Relaxed structures: I41/amd YSi2(001) on Fm-3m MgO(100)

5 cells of YSi2(001) on 9 of MgO(100), with [120] along [011]; the film is strained by +0.4% and +0.4% in the plane and −0.5% along its normal. The learned potential PET-MAD placed the film on the substrate, for up to three pairs of terminations. DFT then relaxed up to 6 Å on each side of the interface, with the rest of the substrate held and the rest of the film rigid, and the same atoms of each slab alone.

The strained slab of I41/amd YSi2(001) alone (40 Si and 20 Y atoms), relaxed in r2SCAN+rVV10:
60
Lattice="8.8772 0 0 0 8.8772 0 0 0 25.92" pbc="T T F"
Si 2.039 0.313 6.558
Si 5.589 2.088 6.558
Si 0.263 3.864 6.558
Si 3.815 5.64 6.558
Si 7.365 7.415 6.558
Y 8.253 1.201 7.659
Y 2.927 2.976 7.659
Y 6.478 4.752 7.66
Y 1.151 6.527 7.659
Y 4.702 8.303 7.66
Si 2.04 0.313 8.824
Si 5.591 2.088 8.824
Si 0.265 3.863 8.824
Si 3.816 5.639 8.824
Si 7.366 7.414 8.824
Si 6.478 0.312 10.042
Si 1.151 2.087 10.042
Si 4.702 3.863 10.042
Si 8.253 5.638 10.042
Si 2.927 7.413 10.042
Y 3.814 1.201 11.208
Y 7.365 2.976 11.208
Y 2.039 4.752 11.208
Y 5.59 6.527 11.208
Y 0.263 8.303 11.208
Si 6.477 0.314 12.335
Si 1.151 2.089 12.335
Si 4.702 3.864 12.335
Si 8.252 5.64 12.335
Si 2.926 7.415 12.335
Si 8.254 1.2 13.576
Si 2.928 2.976 13.576
Si 6.479 4.751 13.576
Si 1.152 6.527 13.576
Si 4.703 8.302 13.576
Y 2.04 0.31 14.692
Y 5.59 2.086 14.692
Y 0.264 3.861 14.692
Y 3.815 5.637 14.692
Y 7.366 7.412 14.692
Si 8.256 1.197 15.88
Si 2.929 2.972 15.88
Si 6.48 4.748 15.88
Si 1.154 6.523 15.88
Si 4.705 8.299 15.88
Si 3.825 1.2 17.119
Si 7.376 2.976 17.119
Si 2.049 4.751 17.119
Si 5.6 6.527 17.119
Si 0.274 8.302 17.119
Y 6.485 0.313 18.315
Y 1.159 2.089 18.315
Y 4.709 3.864 18.315
Y 8.26 5.64 18.315
Y 2.934 7.415 18.315
Si 3.819 1.2 19.404
Si 7.37 2.976 19.404
Si 2.044 4.751 19.404
Si 5.594 6.527 19.404
Si 0.268 8.302 19.404
